Relaxed point defects in ZnGe2I6 (P-3m1)

Each is one defect in a periodic cell, named by the atoms that it adds and removes. Nearby atoms may have rearranged, and its site needn't be the most stable one. Unless it was free, the lattice is the bulk crystal's, which may come from another functional.

Ga in place of one Ge atom (GaGe13I42Zn7, charge -1), relaxed in r2SCAN+rVV10:
63
Lattice="8.3002 7.1881 0 10.3752 -3.5941 0 4.1501 0 -20.624" pbc="T T T"
Zn 14.526 -3.589 -20.606
Zn 8.301 0.001 -20.613
Zn 12.46 0.009 -20.612
Zn 16.595 0.008 -20.616
Zn 10.375 3.588 -20.61
Zn 14.517 3.587 -20.612
Zn 18.671 3.593 -20.607
I 10.359 -1.178 -19.055
I 8.314 2.421 -19.055
I 14.532 -1.189 -19.038
I 12.457 2.387 -19.047
I 16.594 2.405 -19.039
I 20.751 2.411 -19.04
I 14.514 5.996 -19.046
I 12.364 -2.348 -15.643
I 6.332 1.225 -15.644
I 10.391 1.19 -15.578
I 14.562 1.158 -15.588
I 18.696 1.219 -15.585
I 12.452 4.679 -15.642
I 16.562 4.772 -15.588
Ga 4.153 0.001 -13.791
Ge 8.262 -0.002 -13.819
Ge 12.471 -0.036 -13.814
Ge 16.583 -0.036 -13.792
Ge 10.404 3.624 -13.819
Ge 14.511 3.627 -13.805
Ge 18.719 3.589 -13.789
I 6.335 -1.253 -11.96
I 10.424 -1.189 -12.016
I 14.544 -1.08 -11.957
I 8.289 2.371 -12.02
I 12.443 2.441 -12.019
I 16.592 2.407 -12.031
I 10.275 5.96 -11.955
I 12.446 -2.417 -8.61
I 6.216 1.182 -8.608
I 10.367 1.177 -8.61
I 14.517 1.196 -8.595
I 8.279 4.764 -8.6
I 12.446 4.78 -8.612
I 16.599 4.766 -8.593
Ge 4.147 -0.003 -6.836
Ge 8.292 -0.003 -6.836
Ge 12.445 -0.006 -6.838
Ge 6.225 3.591 -6.834
Ge 10.373 3.593 -6.841
Ge 14.519 3.588 -6.833
Ge 18.669 3.59 -6.837
I 8.296 2.408 -5.05
I 6.221 -1.183 -5.042
I 10.365 -1.186 -5.05
I 4.137 2.407 -5.048
I 12.44 2.404 -5.05
I 16.598 2.407 -5.045
I 10.372 5.998 -5.047
I 8.3 -2.402 -1.579
I 2.078 1.187 -1.582
I 6.23 1.185 -1.594
I 10.375 1.187 -1.595
I 14.517 1.19 -1.583
I 8.294 4.781 -1.582
I 12.442 4.777 -1.585

Ga in place of one Ge atom (GaGe13I42Zn7, charge +1), relaxed in r2SCAN+rVV10:
63
Lattice="8.3002 7.1881 0 10.3752 -3.5941 0 4.1501 0 -20.624" pbc="T T T"
Zn 10.376 3.592 -20.618
I 10.397 -1.195 -19.014
I 14.528 -1.183 -19.03
I 8.289 2.397 -19.014
I 12.45 2.425 -19.01
I 16.594 2.406 -19.033
I 20.747 2.402 -19.025
I 14.528 5.998 -19.028
I 18.651 1.144 -15.57
I 10.398 1.179 -15.581
I 14.507 1.221 -15.579
I 16.666 4.77 -15.578
I 12.556 -2.487 -15.481
I 6.09 1.142 -15.508
I 12.465 4.902 -15.525
Ga 4.156 -0.005 -13.793
Ge 8.353 -0.004 -13.797
Ge 12.435 0.033 -13.783
Ge 16.616 0.018 -13.806
Ge 10.374 3.571 -13.797
Ge 14.543 3.556 -13.827
Ge 18.626 3.588 -13.801
I 14.523 -1.318 -12.085
I 6.128 -1.108 -12.105
I 10.513 6.056 -12.089
I 10.329 -1.178 -12.014
I 8.325 2.435 -12.04
I 12.478 2.364 -12.019
I 16.59 2.405 -12.029
I 12.44 -2.408 -8.628
I 6.225 1.187 -8.627
I 10.366 1.181 -8.62
I 14.521 1.17 -8.639
I 8.311 4.786 -8.642
I 12.449 4.776 -8.62
I 16.575 4.778 -8.634
Ge 4.149 0.003 -6.829
Ge 8.296 0.001 -6.823
Ge 12.443 0.002 -6.825
Ge 6.225 3.595 -6.83
Ge 10.372 3.592 -6.824
Ge 14.522 3.589 -6.826
Ge 18.671 3.593 -6.831
I 6.213 -1.191 -5.056
I 10.369 -1.186 -5.052
I 4.159 2.417 -5.059
I 12.441 2.409 -5.053
I 16.601 2.41 -5.053
I 10.367 6.01 -5.057
I 8.294 2.407 -5.05
I 8.302 -2.412 -1.582
I 2.071 1.188 -1.579
I 6.225 1.188 -1.562
I 10.367 1.188 -1.579
I 14.517 1.177 -1.572
I 8.296 4.78 -1.579
I 12.452 4.786 -1.578
Zn 4.146 0 0
Zn 8.308 -0.001 -0.002
Zn 12.448 0.001 -0.011
Zn 10.366 3.591 -0.009
Zn 14.527 3.591 -0.008
Zn 8.297 7.184 -0.007

Ga in place of one Ge atom (GaGe31I96Zn16, atomic moments summing to 0.7 μB), relaxed in r2SCAN+rVV10:
144
Lattice="16.6003 0 0 8.3002 14.3763 0 0 0 20.624" pbc="T T T"
Zn 0 0 0
Zn 4.15 -0.001 0
Zn 8.3 0 0
Zn 12.451 -0.001 0
Zn 2.075 3.593 0
Zn 6.225 3.593 0.001
Zn 10.376 3.593 0.001
Zn 14.526 3.593 0
Zn 4.15 7.187 0
Zn 8.3 7.188 0.001
Zn 12.45 7.187 0
Zn 16.6 7.188 0
Zn 6.225 10.782 0
Zn 10.375 10.782 0
Zn 14.525 10.782 0
Zn 18.676 10.782 0
I 4.145 2.394 1.588
I 8.299 2.395 1.588
I 12.45 2.394 1.588
I 16.597 2.395 1.587
I 6.222 5.989 1.587
I 10.373 5.989 1.587
I 14.522 5.989 1.587
I 18.672 5.989 1.587
I 8.298 9.585 1.588
I 12.448 9.583 1.587
I 16.597 9.583 1.587
I 20.748 9.583 1.587
I 10.373 13.178 1.586
I 14.523 13.177 1.587
I 18.673 13.177 1.587
I 22.822 13.178 1.587
I 6.225 1.197 5.037
I 10.389 1.194 5.044
I 4.148 4.788 5.038
I 8.305 4.791 5.039
I 12.459 4.786 5.042
I 16.603 4.789 5.039
I 6.231 8.39 5.04
I 10.378 8.391 5.037
I 14.528 8.385 5.037
I 18.679 8.385 5.039
I 12.457 11.979 5.033
I 16.605 11.979 5.038
I 20.755 11.979 5.039
I 2.055 1.186 5.053
I 14.555 1.183 5.058
I 8.306 12.007 5.057
Ge 4.147 -0.001 6.817
Ge 8.303 -0.001 6.819
Ge 2.075 3.586 6.82
Ge 6.226 3.593 6.819
Ge 10.38 3.592 6.823
Ge 14.534 3.582 6.823
Ge 4.152 7.187 6.819
Ge 8.303 7.188 6.819
Ge 12.453 7.187 6.819
Ge 16.603 7.186 6.819
Ge 6.233 10.787 6.82
Ge 10.377 10.788 6.817
Ge 14.527 10.781 6.817
Ge 18.68 10.781 6.819
Ga 8.308 14.373 6.834
Ge 20.764 14.372 6.825
I 4.156 2.393 8.603
I 8.302 2.392 8.603
I 12.453 2.394 8.607
I 16.608 2.367 8.594
I 6.228 5.989 8.602
I 10.379 5.988 8.603
I 14.529 5.983 8.602
I 18.677 5.986 8.602
I 8.307 9.583 8.602
I 12.451 9.585 8.6
I 16.603 9.582 8.604
I 20.759 9.585 8.602
I 10.362 13.187 8.593
I 14.524 13.175 8.6
I 18.684 13.176 8.603
I 22.853 13.183 8.597
I 2.073 1.197 12.023
I 6.223 1.197 12.023
I 10.372 1.197 12.023
I 14.522 1.197 12.023
I 4.148 4.791 12.022
I 8.298 4.791 12.022
I 12.448 4.791 12.023
I 16.598 4.789 12.02
I 6.223 8.385 12.022
I 10.373 8.385 12.022
I 14.523 8.386 12.021
I 18.674 8.386 12.02
I 8.298 11.979 12.023
I 12.446 11.981 12.02
I 16.597 11.98 12.021
I 20.75 11.981 12.019
Ge 2.073 3.592 13.805
Ge 6.223 3.593 13.806
Ge 10.374 3.592 13.806
Ge 14.524 3.592 13.806
Ge 4.148 7.187 13.805
Ge 8.299 7.187 13.805
Ge 12.449 7.187 13.806
Ge 16.599 7.186 13.804
Ge 6.224 10.781 13.805
Ge 10.374 10.781 13.805
Ge 14.523 10.781 13.804
Ge 18.674 10.781 13.803
Ge 8.299 14.375 13.806
Ge 12.448 14.375 13.805
Ge 16.599 14.375 13.806
Ge 20.749 14.374 13.805
I 4.147 2.393 15.587
I 8.297 2.394 15.587
I 12.447 2.394 15.587
I 16.598 2.394 15.587
I 6.222 5.989 15.587
I 10.373 5.988 15.587
I 14.524 5.989 15.587
I 18.672 5.988 15.587
I 8.297 9.582 15.587
I 12.448 9.582 15.587
I 16.597 9.582 15.585
I 20.747 9.582 15.586
I 10.372 13.176 15.587
I 14.522 13.175 15.587
I 18.672 13.175 15.587
I 22.823 13.176 15.587
I 2.078 1.199 19.036
I 6.228 1.199 19.038
I 10.379 1.199 19.038
I 14.528 1.198 19.036
I 4.153 4.792 19.038
I 8.303 4.793 19.038
I 12.453 4.791 19.038
I 16.603 4.793 19.037
I 6.229 8.386 19.038
I 10.378 8.386 19.037
I 14.529 8.386 19.037
I 18.678 8.386 19.037
I 8.303 11.981 19.037
I 12.454 11.98 19.036
I 16.604 11.981 19.037
I 20.753 11.98 19.037
